Relaxed structures: Fm-3m RbCl(110) on I-42d CuGaS2(101)

3 cells of RbCl(110) on 3 of CuGaS2(101), with [001] along [11-1]; the film is strained by +4.3% and −1.8% in the plane and −2.5% along its normal. The learned potential PET-MAD placed the film on the substrate, for up to three pairs of terminations. DFT then relaxed up to 6 Å on each side of the interface, with the rest of the substrate held and the rest of the film rigid, and the same atoms of each slab alone.

The interface (24 Cl, 30 Cu, 30 Ga, 24 Rb and 60 S atoms), relaxed in r2SCAN+rVV10:
168
Lattice="-2.6528 5.8653 0 -13.2638 -5.8653 0 0 0 53.76" pbc="T T F"
S -12.258 1.563 6.644
S -6.952 1.563 6.644
S -1.647 1.563 6.644
Cu -13.337 -5.598 7.198
Cu -10.684 0.267 7.198
Cu -5.378 0.267 7.198
Cu -13.569 -3.011 7.85
Cu -8.263 -3.011 7.85
Cu -5.611 2.854 7.85
S -14.495 -0.915 8.15
S -9.19 -0.915 8.15
S -3.884 -0.915 8.15
Ga -13.179 0.956 8.601
Ga -7.873 0.956 8.601
Ga -2.568 0.956 8.601
S -11.903 -3.18 9.307
S -9.251 2.685 9.307
S -3.945 2.685 9.307
Ga -10.619 -1.379 9.896
Ga -5.313 -1.379 9.896
Ga -2.66 4.486 9.896
S -11.946 0.38 10.481
S -6.64 0.38 10.481
S -1.335 0.38 10.481
Cu -13.263 -3.727 11.058
Cu -10.61 2.138 11.058
Cu -5.305 2.138 11.058
S -14.588 -1.967 11.657
S -9.282 -1.967 11.657
S -6.629 3.899 11.657
Cu -13.264 -0.2 12.249
Cu -7.958 -0.2 12.249
Cu -2.653 -0.2 12.249
S -11.937 -4.301 12.838
S -9.285 1.565 12.838
S -3.979 1.565 12.838
Ga -10.611 -2.533 13.432
Ga -7.958 3.332 13.432
Ga -2.653 3.332 13.432
S -11.94 -0.767 14.023
S -6.634 -0.767 14.023
S -3.982 5.098 14.023
Ga -13.264 -4.866 14.615
Ga -10.611 0.999 14.615
Ga -5.306 0.999 14.615
S -9.285 -3.099 15.208
S -6.632 2.767 15.208
S -1.326 2.767 15.208
Cu -13.264 -1.333 15.798
Cu -7.958 -1.333 15.798
Cu -5.306 4.532 15.798
S -14.588 0.433 16.389
S -9.282 0.433 16.389
S -3.977 0.433 16.389
Cu -10.611 -3.666 16.981
Cu -7.958 2.199 16.981
Cu -2.653 2.199 16.981
S -11.937 -1.901 17.57
S -6.632 -1.901 17.57
S -3.979 3.964 17.57
Ga -10.611 -0.134 18.164
Ga -5.306 -0.134 18.164
Ga -2.653 5.732 18.164
S -11.94 1.633 18.755
S -6.634 1.633 18.755
S -1.329 1.633 18.755
Ga -13.264 -2.466 19.347
Ga -7.958 -2.466 19.347
Ga -5.306 3.399 19.347
S -14.59 -0.699 19.94
S -9.285 -0.699 19.94
S -3.979 -0.699 19.94
Cu -13.264 1.066 20.53
Cu -7.958 1.066 20.53
Cu -2.653 1.066 20.53
S -11.935 -3.033 21.121
S -9.282 2.832 21.121
S -3.977 2.832 21.121
Cu -10.611 -1.267 21.712
Cu -5.306 -1.267 21.712
Cu -2.653 4.599 21.712
S -11.937 0.499 22.302
S -6.632 0.499 22.302
S -1.326 0.499 22.302
Ga -13.264 -3.599 22.895
Ga -10.611 2.266 22.895
Ga -5.306 2.266 22.895
S -14.593 -1.833 23.487
S -9.287 -1.833 23.487
S -6.634 4.032 23.487
Ga -13.248 -0.07 24.081
Ga -7.967 -0.06 24.075
Ga -2.643 -0.081 24.072
S -11.921 -4.173 24.664
S -9.282 1.713 24.67
S -3.984 1.679 24.683
Cu -10.606 -2.406 25.262
Cu -2.619 3.418 25.317
Cu -7.965 3.483 25.271
S -11.89 -0.61 25.831
S -3.962 5.205 25.843
S -6.651 -0.619 25.853
Cu -13.116 -4.877 26.48
Cu -5.333 1.143 26.487
Cu -10.608 1.182 26.459
S -14.395 -3.023 26.941
S -9.284 -2.925 27.039
S -6.657 2.916 27.061
Ga -13.157 -1.151 27.648
Ga -8.014 -1.09 27.641
Ga -5.291 4.674 27.629
Ga -2.983 2.503 28.078
S -14.561 0.468 28.327
S -3.978 0.533 28.253
S -9.34 0.649 28.279
Ga -10.668 -3.56 28.748
Ga -8.161 2.521 28.743
S -3.94 4.029 29.328
S -11.955 -1.849 29.401
S -6.742 -1.605 29.413
Cl -9.416 -3.964 30.657
Cl -7.138 2.276 30.822
Rb -9.662 -0.63 31.279
Rb -14.478 -2.155 31.439
Rb -4.823 0.247 31.366
Cl -13.374 -5.14 31.805
Rb -10.883 -4.529 33.55
Cl -12.007 -1.504 33.631
Cl -3.323 2.058 33.641
Rb -8.89 2.758 33.613
Cl -7.439 -0.161 33.663
Rb -4.49 5.021 33.739
Rb -14.232 -2.863 35.862
Rb -9.811 -0.907 35.862
Cl -15.558 0.07 35.862
Rb -5.389 1.048 35.862
Cl -11.137 2.025 35.862
Cl -6.716 3.98 35.862
Cl -12.021 -1.885 38.122
Cl -7.6 0.07 38.122
Rb -13.348 1.048 38.122
Cl -3.179 2.025 38.122
Rb -8.926 3.003 38.122
Rb -4.505 4.958 38.122
Rb -14.232 -2.863 40.381
Rb -9.811 -0.907 40.381
Cl -15.558 0.07 40.381
Rb -5.389 1.048 40.381
Cl -11.137 2.025 40.381
Cl -6.716 3.98 40.381
Cl -12.021 -1.885 42.64
Cl -7.6 0.07 42.64
Rb -13.348 1.048 42.64
Cl -3.179 2.025 42.64
Rb -8.926 3.003 42.64
Rb -4.505 4.958 42.64
Rb -14.227 -2.861 44.935
Rb -9.806 -0.906 44.935
Rb -5.385 1.049 44.935
Cl -15.56 0.071 44.962
Cl -11.138 2.026 44.962
Cl -6.717 3.981 44.962
Cl -12.016 -1.885 47.091
Cl -7.595 0.07 47.091
Rb -13.349 1.044 47.072
Cl -3.174 2.025 47.091
Rb -8.927 2.999 47.072
Rb -4.506 4.954 47.072

The strained slab of Fm-3m RbCl(110) alone (24 Cl and 24 Rb atoms), relaxed in r2SCAN+rVV10:
48
Lattice="-2.6528 5.8653 0 -13.2638 -5.8653 0 0 0 28.8" pbc="T T F"
Rb -14.228 -2.86 6.591
Rb -9.809 -0.906 6.588
Cl -15.553 0.073 6.556
Rb -5.388 1.046 6.592
Cl -11.132 2.028 6.56
Cl -6.711 3.979 6.56
Cl -12.021 -1.88 8.705
Cl -7.601 0.073 8.702
Rb -13.343 1.053 8.71
Cl -3.177 2.027 8.703
Rb -8.923 3.006 8.713
Rb -4.498 4.96 8.705
Rb -14.23 -2.856 11.016
Rb -9.809 -0.901 11.016
Cl -15.557 0.076 11.016
Rb -5.388 1.054 11.016
Cl -11.136 2.031 11.016
Cl -6.714 3.987 11.016
Cl -12.02 -1.879 13.275
Cl -7.598 0.076 13.275
Rb -13.346 1.054 13.275
Cl -3.177 2.031 13.275
Rb -8.925 3.009 13.275
Rb -4.504 4.964 13.275
Rb -14.23 -2.856 15.534
Rb -9.809 -0.901 15.534
Cl -15.557 0.076 15.534
Rb -5.388 1.054 15.534
Cl -11.136 2.031 15.534
Cl -6.714 3.987 15.534
Cl -12.02 -1.879 17.793
Cl -7.598 0.076 17.793
Rb -13.346 1.054 17.793
Cl -3.177 2.031 17.793
Rb -8.925 3.009 17.793
Rb -4.504 4.964 17.793
Rb -14.226 -2.855 20.088
Rb -9.804 -0.9 20.088
Cl -15.558 0.077 20.115
Rb -5.383 1.055 20.088
Cl -11.137 2.032 20.115
Cl -6.716 3.987 20.115
Cl -12.015 -1.879 22.244
Cl -7.593 0.077 22.244
Rb -13.347 1.051 22.225
Cl -3.172 2.032 22.244
Rb -8.926 3.006 22.225
Rb -4.505 4.961 22.225

The interface (24 Cl, 30 Cu, 30 Ga, 24 Rb and 60 S atoms), relaxed in r2SCAN+rVV10:
168
Lattice="-2.6528 5.8653 0 -13.2638 -5.8653 0 0 0 53.76" pbc="T T F"
S -14.59 -0.834 6.711
S -9.284 -0.834 6.711
S -3.979 -0.834 6.711
S -11.998 -3.13 7.699
S -9.345 2.735 7.699
S -4.04 2.735 7.699
Ga -13.644 0.771 7.837
Ga -8.339 0.771 7.837
Ga -3.034 0.771 7.837
Ga -10.619 -1.472 8.391
Ga -5.313 -1.472 8.391
Ga -2.661 4.394 8.391
S -11.863 0.371 9.12
S -6.557 0.371 9.12
S -1.252 0.371 9.12
Cu -13.165 -3.69 9.58
Cu -10.512 2.175 9.58
Cu -5.207 2.175 9.58
S -14.603 -1.992 10.221
S -9.297 -1.992 10.221
S -6.644 3.873 10.221
Cu -13.297 -0.219 10.802
Cu -7.991 -0.219 10.802
Cu -2.686 -0.22 10.802
S -11.937 -4.296 11.414
S -9.284 1.569 11.414
S -3.979 1.569 11.414
Ga -10.611 -2.533 12.003
Ga -7.958 3.332 12.003
Ga -2.653 3.332 12.003
S -11.94 -0.767 12.595
S -6.634 -0.767 12.595
S -3.982 5.098 12.595
Ga -13.264 -4.866 13.186
Ga -10.611 0.999 13.186
Ga -5.306 0.999 13.186
S -9.285 -3.099 13.78
S -6.632 2.767 13.78
S -1.326 2.767 13.78
Cu -13.264 -1.333 14.369
Cu -7.958 -1.333 14.369
Cu -5.306 4.532 14.369
S -14.588 0.433 14.961
S -9.282 0.433 14.961
S -3.977 0.433 14.961
Cu -10.611 -3.666 15.552
Cu -7.958 2.199 15.552
Cu -2.653 2.199 15.552
S -11.937 -1.901 16.142
S -6.632 -1.901 16.142
S -3.979 3.964 16.142
Ga -10.611 -0.134 16.735
Ga -5.306 -0.134 16.735
Ga -2.653 5.732 16.735
S -11.94 1.633 17.327
S -6.634 1.633 17.327
S -1.329 1.633 17.327
Ga -13.264 -2.466 17.918
Ga -7.958 -2.466 17.918
Ga -5.306 3.399 17.918
S -14.59 -0.699 18.512
S -9.285 -0.699 18.512
S -3.979 -0.699 18.512
Cu -13.264 1.066 19.101
Cu -7.958 1.066 19.101
Cu -2.653 1.066 19.101
S -11.935 -3.033 19.693
S -9.282 2.832 19.693
S -3.977 2.832 19.693
Cu -10.611 -1.267 20.284
Cu -5.306 -1.267 20.284
Cu -2.653 4.599 20.284
S -11.937 0.499 20.873
S -6.632 0.499 20.873
S -1.326 0.499 20.873
Ga -13.264 -3.599 21.467
Ga -10.611 2.266 21.467
Ga -5.306 2.266 21.467
S -14.593 -1.833 22.058
S -9.287 -1.833 22.058
S -6.634 4.032 22.058
Ga -13.264 -0.067 22.65
Ga -7.958 -0.067 22.65
Ga -2.653 -0.067 22.65
S -11.937 -4.165 23.244
S -9.285 1.701 23.244
S -3.979 1.701 23.244
Cu -10.611 -2.4 23.833
Cu -7.958 3.466 23.833
Cu -2.653 3.466 23.833
S -11.917 -0.622 24.403
S -6.614 -0.621 24.413
S -3.974 5.225 24.435
Cu -13.241 -4.753 25.032
Cu -10.628 1.16 25.005
Cu -5.278 1.128 25.061
S -14.563 -2.973 25.579
S -9.283 -2.931 25.583
S -6.646 2.885 25.613
Ga -13.238 -1.22 26.165
Ga -7.974 -1.161 26.168
Ga -5.282 4.595 26.211
S -14.507 0.584 26.767
S -9.273 0.63 26.75
S -3.905 0.551 26.802
Ga -10.513 -3.507 27.426
Ga -2.482 2.263 27.436
Ga -7.954 2.393 27.443
S -11.903 -1.726 27.954
S -6.644 -1.644 27.963
S -3.906 4.012 27.983
Cu -0.259 0.161 28.117
Cu -10.91 0.27 28.172
Cu -5.632 0.392 28.163
S -9.383 -4.03 29.275
S -1.428 1.62 29.3
S -6.967 1.761 29.332
Cu -4.979 2.649 29.331
Cu -13.265 -2.608 29.415
Cu -8.318 -2.079 29.365
Rb -3.02 -0.654 31.219
Rb -11.691 -5.032 31.363
Cl -8.372 -0.967 31.353
Rb -9.516 2.013 31.527
Cl -4.239 2.32 31.508
Cl -12.864 -1.974 31.573
Cl -4.951 -2.152 33.545
Cl -0.672 -0.043 33.54
Rb -6.295 0.757 33.486
Cl -11.981 1.546 33.626
Rb -1.926 2.908 33.599
Rb -10.612 -1.376 33.657
Rb -11.604 -5.087 35.816
Rb -7.182 -3.132 35.816
Cl -12.93 -2.155 35.816
Rb -2.761 -1.177 35.816
Cl -8.509 -0.2 35.816
Cl -4.088 1.755 35.816
Cl -9.393 -4.11 38.075
Cl -4.972 -2.155 38.075
Rb -10.719 -1.177 38.075
Cl -0.551 -0.2 38.075
Rb -6.298 0.778 38.075
Rb -1.877 2.733 38.075
Rb -11.604 -5.087 40.334
Rb -7.182 -3.132 40.334
Cl -12.93 -2.155 40.334
Rb -2.761 -1.177 40.334
Cl -8.509 -0.2 40.334
Cl -4.088 1.755 40.334
Cl -9.393 -4.11 42.593
Cl -4.972 -2.155 42.593
Rb -10.719 -1.177 42.593
Cl -0.551 -0.2 42.593
Rb -6.298 0.778 42.593
Rb -1.877 2.733 42.593
Rb -11.599 -5.086 44.888
Rb -7.178 -3.131 44.888
Cl -12.931 -2.154 44.915
Rb -2.756 -1.176 44.888
Cl -8.51 -0.199 44.915
Cl -4.089 1.756 44.915
Cl -9.388 -4.11 47.044
Cl -4.967 -2.155 47.044
Rb -10.721 -1.18 47.025
Cl -0.545 -0.199 47.044
Rb -6.299 0.775 47.025
Rb -1.878 2.73 47.025
